Relaxed structures: Rh(001) on WO3(010) (monoclinic tungsten trioxide structure)

The metal film is strained to fit the substrate, and the learned potential PET-MAD placed it. DFT then relaxed the substrate's upper half and the film's two nearest planes, with the rest of the film rigid.

The substrate's slab alone (48 O and 16 W atoms), relaxed in r2SCAN+rVV10:
64
Lattice="-4.9554 5.3286 0 -5.4462 -5.3286 0 0 0 34.0967" pbc="T T F"
O -7.886 0.267 5.506
O -4.631 2.788 5.5
O -6.393 -1.299 7.172
O -1.372 -1.205 7.168
W -7.607 0.231 7.167
W -4.825 2.874 7.171
O -6.269 1.454 7.33
O -6.612 -3.973 7.449
O -9.043 -1.163 7.599
O -3.675 1.396 7.634
O -3.988 -3.794 7.674
W -5.461 -2.696 7.947
O -3.939 -1.248 7.955
W -2.587 -0.074 7.977
O -7.35 0.025 9.489
O -5.255 2.887 9.48
O -5.769 -2.612 9.642
O -2.152 -0.018 9.649
O -3.922 -3.795 11.185
W -7.569 0.192 11.204
O -3.635 1.543 11.218
W -4.925 2.899 11.188
O -4.104 -1.154 11.272
O -9.214 -1.071 11.279
O -6.222 1.307 11.624
W -2.759 -0.066 11.748
O -6.543 -4.106 11.836
W -5.391 -2.744 11.793
O -6.691 -1.37 11.801
O -6.404 3.903 11.801
O -4.888 -2.607 13.429
O -2.996 0.11 13.435
O -8.197 0.11 13.567
O -4.643 2.721 13.574
O -6.653 -1.434 15.196
O -1.498 -1.377 15.196
O -6.297 1.216 15.166
W -5.152 2.581 15.208
W -7.962 -0.074 15.253
O -6.469 -4.03 15.371
O -9.31 -1.157 15.73
O -4.02 -1.075 15.723
O -3.88 -3.79 15.784
W -5.172 -2.437 15.811
W -2.373 0.19 15.793
O -3.679 1.531 15.816
O -7.354 -0.032 17.352
O -5.532 2.712 17.358
O -5.51 -2.452 17.517
O -2.151 0.018 17.506
W -7.791 -0.102 19.023
O -9.095 -1.331 19.05
W -5.23 2.618 19.052
O -3.806 1.454 19.318
O -3.803 -1.236 19.399
O -8.944 1.32 19.354
O -6.436 1.392 19.553
O -6.572 -3.847 19.676
W -5.073 -2.484 19.828
O -6.531 -1.178 19.838
W -2.419 0.211 19.832
O -6.106 4.053 19.824
O -4.872 -2.58 21.497
O -2.703 0.236 21.494

The substrate's slab alone (48 O and 16 W atoms), relaxed in r2SCAN+rVV10:
64
Lattice="-4.9554 5.3286 0 -5.4462 -5.3286 0 0 0 34.0967" pbc="T T F"
O -7.886 0.267 5.506
O -4.631 2.788 5.5
O -6.393 -1.299 7.172
O -1.372 -1.205 7.168
W -7.607 0.231 7.167
W -4.825 2.874 7.171
O -6.269 1.454 7.33
O -6.612 -3.973 7.449
O -9.043 -1.163 7.599
O -3.675 1.396 7.634
O -3.988 -3.794 7.674
W -5.461 -2.696 7.947
O -3.939 -1.248 7.955
W -2.587 -0.074 7.977
O -7.35 0.025 9.489
O -5.255 2.887 9.48
O -5.769 -2.612 9.642
O -2.152 -0.018 9.649
O -3.922 -3.795 11.185
W -7.569 0.192 11.204
O -3.635 1.543 11.218
W -4.925 2.899 11.188
O -4.104 -1.154 11.272
O -9.214 -1.071 11.279
O -6.222 1.307 11.624
W -2.759 -0.066 11.748
O -6.543 -4.106 11.836
W -5.391 -2.744 11.793
O -6.691 -1.37 11.801
O -6.404 3.903 11.801
O -4.888 -2.607 13.429
O -2.996 0.11 13.435
O -8.197 0.11 13.567
O -4.643 2.721 13.574
O -6.649 -1.425 15.2
O -1.491 -1.371 15.201
O -6.297 1.222 15.168
W -5.146 2.585 15.21
W -7.961 -0.066 15.254
O -6.468 -4.022 15.377
O -9.305 -1.154 15.731
O -4.014 -1.071 15.726
O -3.88 -3.786 15.785
W -5.171 -2.43 15.814
W -2.367 0.192 15.799
O -3.677 1.533 15.818
O -7.353 -0.02 17.354
O -5.526 2.716 17.361
O -5.504 -2.443 17.522
O -2.147 0.025 17.512
O -9.139 -1.252 19.048
W -7.789 -0.076 19.026
W -5.216 2.631 19.055
O -3.745 1.53 19.326
O -3.841 -1.168 19.398
O -8.88 1.392 19.367
O -6.37 1.356 19.555
O -6.517 -3.875 19.678
W -5.072 -2.455 19.832
O -6.572 -1.205 19.836
W -2.408 0.228 19.835
O -6.147 4.029 19.831
O -4.871 -2.541 21.502
O -2.695 0.261 21.495

The strained film alone (32 Rh atoms), relaxed in r2SCAN+rVV10:
32
Lattice="-4.9554 5.3286 0 -5.4462 -5.3286 0 0 0 34.0967" pbc="T T F"
Rh -6.174 -3.707 23.221
Rh -8.651 -1.043 23.221
Rh -6.051 -1.043 23.221
Rh -3.451 -1.043 23.221
Rh -8.529 1.621 23.221
Rh -5.928 1.621 23.221
Rh -3.328 1.621 23.221
Rh -5.806 4.285 23.221
Rh -7.417 -2.376 25.095
Rh -4.816 -2.376 25.095
Rh -9.895 0.288 25.095
Rh -7.294 0.288 25.095
Rh -4.694 0.288 25.095
Rh -2.093 0.288 25.095
Rh -7.171 2.952 25.095
Rh -4.571 2.952 25.095
Rh -6.179 -3.709 27.026
Rh -8.657 -1.044 27.026
Rh -6.057 -1.044 27.026
Rh -3.456 -1.044 27.026
Rh -8.534 1.62 27.026
Rh -5.934 1.62 27.026
Rh -3.334 1.62 27.026
Rh -5.811 4.284 27.026
Rh -7.418 -2.377 28.92
Rh -4.818 -2.377 28.92
Rh -9.896 0.288 28.92
Rh -7.295 0.288 28.92
Rh -4.695 0.288 28.92
Rh -2.095 0.288 28.92
Rh -7.173 2.952 28.92
Rh -4.572 2.952 28.92
